Relaxed structures: Pm-3m TmAu(111) on Pm-3m FeNi3(111)

1 cell of TmAu(111) on 1 of FeNi3(111), with [1-10] along [10-1]; the film is strained by −0.1% and −0.1% in the plane and +0.3% along its normal. The learned potential PET-MAD placed the film on the substrate, for up to three pairs of terminations. DFT then relaxed up to 6 Å on each side of the interface, with the rest of the substrate held and the rest of the film rigid, and the same atoms of each slab alone.

The interface (6 Au, 6 Fe, 18 Ni and 6 Tm atoms), relaxed in r2SCAN+rVV10:
36
Lattice="4.9563 0 0 -2.4781 4.2923 0 0 0 38.4" pbc="T T F"
Ni 0 1.431 7.482
Fe 2.478 1.431 7.482
Ni -1.239 3.577 7.482
Ni 1.239 3.577 7.482
Ni 1.239 0.715 9.505
Ni 3.717 0.715 9.505
Fe 0 2.861 9.505
Ni 2.478 2.861 9.505
Fe 0 0 11.528
Ni 2.478 0 11.528
Ni -1.239 2.146 11.528
Ni 1.239 2.146 11.528
Ni 0 1.429 13.554
Fe 2.479 1.43 13.566
Ni -1.24 3.577 13.551
Ni 1.24 3.578 13.554
Ni 1.232 0.707 15.579
Ni 3.73 0.708 15.581
Fe 0.003 2.86 15.594
Ni 2.482 2.871 15.579
Ni -1.229 2.147 17.559
Ni 1.24 2.145 17.556
Ni 0.004 4.283 17.559
Fe -2.474 4.29 17.721
Au 2.482 1.429 19.696
Tm 0.003 2.86 20.061
Au 4.954 0.002 21.529
Tm 2.478 1.431 22.472
Au 0.019 2.851 23.559
Tm 4.953 0.002 24.522
Au 2.47 1.436 25.405
Tm -0.008 2.866 26.52
Au 4.944 0.005 27.726
Tm 2.465 1.436 28.624
Au -0.015 2.87 29.64
Tm 4.94 0.007 30.682

The strained slab of Pm-3m TmAu(111) alone (6 Au and 6 Tm atoms), relaxed in r2SCAN+rVV10:
12
Lattice="4.9563 0 0 -2.4781 4.2923 0 0 0 25.6" pbc="T T F"
Au 2.476 1.428 7.498
Tm -0.009 2.862 8.081
Au 4.944 0.003 9.259
Tm 2.463 1.435 10.218
Au -0.017 2.867 11.078
Tm 4.945 0.002 12.275
Au 2.481 1.425 13.129
Tm 0.003 2.856 14.244
Au 2.476 4.287 15.45
Tm 2.476 1.426 16.348
Au -0.005 2.859 17.364
Tm 2.472 4.289 18.406

The interface (6 Au, 6 Fe, 18 Ni and 6 Tm atoms), relaxed in r2SCAN+rVV10:
36
Lattice="4.9563 0 0 -2.4781 4.2923 0 0 0 38.4" pbc="T T F"
Ni 0 1.431 7.414
Fe 2.478 1.431 7.414
Ni -1.239 3.577 7.414
Ni 1.239 3.577 7.414
Ni 1.239 0.715 9.438
Ni 3.717 0.715 9.438
Fe 0 2.861 9.438
Ni 2.478 2.861 9.438
Fe 0 0 11.461
Ni 2.478 0 11.461
Ni -1.239 2.146 11.461
Ni 1.239 2.146 11.461
Ni -0.002 1.431 13.486
Fe 2.476 1.431 13.512
Ni -1.241 3.577 13.485
Ni 1.237 3.578 13.486
Ni 1.221 0.705 15.506
Ni 3.733 0.705 15.513
Fe -0.002 2.862 15.549
Ni 2.477 2.881 15.506
Ni 2.474 0.036 17.496
Ni 1.262 2.131 17.49
Ni 3.682 2.129 17.495
Fe 4.953 0 17.786
Tm 0.004 2.855 19.644
Au 2.48 4.286 20.781
Tm 2.477 1.426 21.675
Au -0.005 2.859 22.695
Tm 2.481 4.285 23.73
Au 2.483 1.421 24.689
Tm 0.01 2.849 25.665
Au -2.466 4.284 26.992
Tm 2.487 1.421 27.781
Au 0.005 2.85 28.71
Tm -2.468 4.284 30.013
Au 2.488 1.424 30.636

The strained slab of Pm-3m TmAu(111) alone (6 Au and 6 Tm atoms), relaxed in r2SCAN+rVV10:
12
Lattice="4.9563 0 0 -2.4781 4.2923 0 0 0 25.6" pbc="T T F"
Tm -0.044 2.882 7.54
Au 4.919 0.017 8.405
Tm 2.438 1.449 9.476
Au -0.038 2.878 10.419
Tm 4.935 0.007 11.492
Au 2.468 1.432 12.489
Tm -0.002 2.857 13.43
Au 2.478 4.292 14.757
Tm 2.475 1.429 15.546
Au -0.007 2.858 16.475
Tm 4.954 0 17.777
Au 2.476 1.432 18.4
